Relaxed structures: F-43m TiPtGe(110) on Fm-3m HfO2(110)

2 cells of TiPtGe(110) on 3 of HfO2(110), with [001] along [1-1-2]; the film is strained by +3.9% and +3.9% in the plane and −3.5% along its normal. The learned potential PET-MAD placed the film on the substrate, for up to three pairs of terminations. DFT then relaxed up to 6 Å on each side of the interface, with the rest of the substrate held and the rest of the film rigid, and the same atoms of each slab alone.

The interface (22 Ge, 33 Hf, 66 O, 22 Pt and 22 Ti atoms), relaxed in r2SCAN+rVV10:
165
Lattice="3.5624 5.0379 0 -7.1247 5.0379 0 0 0 53.76" pbc="T T F"
O -5.343 3.824 6.592
O -1.781 3.824 6.592
O 1.782 3.824 6.592
O -5.343 6.25 6.595
O -1.781 6.25 6.595
O 1.782 6.25 6.595
Hf -3.561 5.034 6.85
Hf 0.001 5.034 6.85
Hf -3.561 10.072 6.85
Hf -1.779 2.517 8.247
Hf -5.342 7.554 8.247
Hf -1.779 7.554 8.247
O 0.001 1.262 8.419
O -3.56 3.763 8.418
O 0.002 3.763 8.418
O -3.561 6.3 8.419
O 0.001 6.3 8.419
O -3.56 8.801 8.418
O -1.78 1.262 10.2
O -5.343 3.783 10.199
O -1.781 3.783 10.199
O 1.782 3.783 10.199
O -5.343 6.3 10.2
O -1.78 6.3 10.2
Hf -0.001 0 10.271
Hf -3.563 5.038 10.271
Hf -0.001 5.038 10.271
O 0 1.26 11.985
Hf -1.781 2.519 11.985
Hf 1.781 2.519 11.985
O -3.562 3.778 11.985
O 0 3.779 11.985
O -3.562 6.297 11.985
O 0 6.297 11.985
Hf -1.781 7.557 11.985
O -3.562 8.816 11.985
Hf 0 0 13.766
O -1.781 1.259 13.766
O -5.344 3.778 13.766
O -1.781 3.778 13.766
O 1.781 3.779 13.766
Hf -3.562 5.038 13.766
Hf 0 5.038 13.766
O -5.343 6.297 13.766
O -1.781 6.297 13.766
O 0 1.26 15.547
Hf -1.781 2.519 15.547
Hf 1.781 2.519 15.547
O -3.562 3.778 15.547
O 0 3.779 15.547
O -3.562 6.297 15.547
O 0 6.297 15.547
Hf -1.781 7.557 15.547
O -3.562 8.816 15.547
Hf 0 0 17.328
O -1.781 1.259 17.328
O -5.344 3.778 17.328
O -1.781 3.778 17.328
O 1.781 3.779 17.328
Hf -3.562 5.038 17.328
Hf 0 5.038 17.328
O -5.343 6.297 17.328
O -1.781 6.297 17.328
O 0 1.26 19.11
Hf -1.781 2.519 19.11
Hf 1.781 2.519 19.11
O -3.562 3.778 19.11
O 0 3.779 19.11
O -3.562 6.297 19.11
O 0 6.297 19.11
Hf -1.781 7.557 19.11
O -3.562 8.816 19.11
O -1.824 3.897 20.813
O -5.377 6.399 20.827
O -1.607 1.361 20.945
O 1.728 3.891 20.93
Hf -7.055 5.029 20.906
Hf -0.108 5.026 20.873
Hf -3.552 5.108 20.921
O -5.247 3.888 20.962
O -1.874 6.434 20.965
O 0.024 6.236 22.55
Hf 1.773 2.568 22.605
O -3.554 8.651 22.577
Hf -1.718 2.354 22.71
O -0.144 3.709 22.665
O -3.335 3.641 22.849
O -3.875 6.113 22.814
Hf -1.671 7.665 22.826
O 0.229 1.124 22.87
O -5.366 4.092 24.311
Hf 0.015 5.046 24.339
O -1.726 6.217 24.28
O 1.752 6.186 24.308
O 1.724 3.64 24.383
Hf 3.355 4.841 24.452
Hf -3.371 4.956 24.513
O -1.576 3.779 25.037
O -4.314 6.317 25.608
Ti -1.449 3.09 26.845
Ti -5.027 5.7 27.105
Ge 0.433 5.784 27.071
Pt -0.466 0.675 27.15
Pt -4.027 3.221 27.19
Ge -3.033 8.47 27.365
Pt -0.578 4.432 29.039
Ti -1.481 6.872 29.048
Ge 0.353 2.025 29.096
Ti 2.039 4.392 29.092
Ge -3.142 4.529 29.082
Pt -4.12 6.988 29.101
Pt -0.575 0.679 31.11
Ti -1.483 3.147 31.076
Pt -4.113 3.186 31.086
Ti -5.05 5.669 31.086
Ge 0.35 5.748 31.086
Ge -3.183 8.296 31.117
Ge 0.355 1.966 33.115
Pt -0.563 4.447 33.115
Ti 2.087 4.419 33.115
Ge -3.207 4.485 33.115
Ti -1.475 6.938 33.115
Pt -4.126 6.966 33.115
Pt -0.563 0.668 35.141
Pt -4.126 3.187 35.141
Ti -1.475 3.16 35.141
Ti -5.037 5.679 35.141
Ge 0.355 5.744 35.141
Ge -3.207 8.263 35.141
Ge 0.355 1.966 37.168
Pt -0.563 4.447 37.168
Ti 2.087 4.419 37.167
Ge -3.207 4.485 37.168
Ti -1.475 6.938 37.167
Pt -4.126 6.966 37.168
Pt -0.563 0.668 39.194
Pt -4.126 3.187 39.194
Ti -1.475 3.16 39.194
Ti -5.037 5.679 39.194
Ge 0.355 5.744 39.194
Ge -3.207 8.263 39.194
Ge 0.355 1.966 41.22
Pt -0.563 4.447 41.22
Ti 2.087 4.419 41.22
Ge -3.207 4.485 41.22
Ti -1.475 6.938 41.22
Pt -4.126 6.966 41.22
Pt -0.562 0.679 43.244
Pt -4.124 3.198 43.244
Ti -1.472 3.168 43.239
Ti -5.035 5.687 43.239
Ge 0.355 5.749 43.229
Ge -3.207 8.268 43.229
Ge 0.374 2.003 45.212
Ge -3.188 4.522 45.212
Pt -0.575 4.446 45.266
Ti 2.063 4.398 45.258
Ti -1.499 6.917 45.258
Pt -4.137 6.965 45.266
Pt -0.566 0.683 47.115
Pt -4.129 3.202 47.115
Ti -1.554 3.065 47.164
Ti -5.116 5.584 47.164
Ge 0.44 5.883 47.159
Ge -3.123 8.402 47.159

The strained slab of F-43m TiPtGe(110) alone (22 Ge, 22 Pt and 22 Ti atoms), relaxed in r2SCAN+rVV10:
66
Lattice="3.5624 5.0379 0 -7.1247 5.0379 0 0 0 33.6" pbc="T T F"
Ti -1.475 3.067 6.741
Ti -5.038 5.585 6.741
Pt -0.477 0.7 6.828
Pt -4.039 3.219 6.828
Ge 0.523 5.892 6.823
Ge -3.04 8.411 6.823
Ge 0.429 1.98 8.721
Pt -0.525 4.41 8.687
Ti 2.109 4.355 8.706
Ge -3.133 4.499 8.721
Pt -4.087 6.928 8.687
Ti -1.454 6.874 8.706
Pt -0.512 0.647 10.732
Ti -1.435 3.119 10.717
Pt -4.074 3.166 10.732
Ti -4.998 5.638 10.717
Ge 0.413 5.734 10.728
Ge -3.149 8.253 10.728
Ge 0.407 1.942 12.748
Pt -0.511 4.423 12.748
Ti 2.139 4.395 12.748
Ge -3.155 4.461 12.748
Pt -4.074 6.942 12.748
Ti -1.423 6.914 12.748
Pt -0.511 0.644 14.774
Ti -1.423 3.136 14.774
Pt -4.074 3.163 14.774
Ti -4.986 5.655 14.774
Ge 0.407 5.72 14.774
Ge -3.155 8.239 14.774
Ge 0.407 1.942 16.8
Pt -0.511 4.423 16.8
Ti 2.139 4.395 16.8
Ge -3.155 4.461 16.8
Pt -4.074 6.942 16.8
Ti -1.423 6.914 16.8
Pt -0.511 0.644 18.827
Ti -1.423 3.136 18.827
Pt -4.074 3.163 18.827
Ti -4.986 5.655 18.827
Ge 0.407 5.72 18.827
Ge -3.155 8.239 18.827
Ge 0.407 1.942 20.853
Pt -0.511 4.423 20.853
Ti 2.139 4.395 20.853
Ge -3.155 4.461 20.853
Pt -4.074 6.942 20.853
Ti -1.423 6.914 20.853
Pt -0.51 0.655 22.877
Ti -1.42 3.144 22.872
Pt -4.072 3.174 22.877
Ti -4.983 5.663 22.872
Ge 0.407 5.725 22.861
Ge -3.155 8.244 22.861
Ge 0.426 1.979 24.845
Ge -3.137 4.498 24.845
Pt -0.523 4.422 24.899
Ti 2.115 4.374 24.891
Pt -4.085 6.941 24.899
Ti -1.447 6.892 24.891
Pt -0.514 0.659 26.748
Pt -4.077 3.178 26.748
Ti -1.502 3.041 26.797
Ti -5.064 5.56 26.797
Ge 0.491 5.859 26.792
Ge -3.071 8.378 26.792
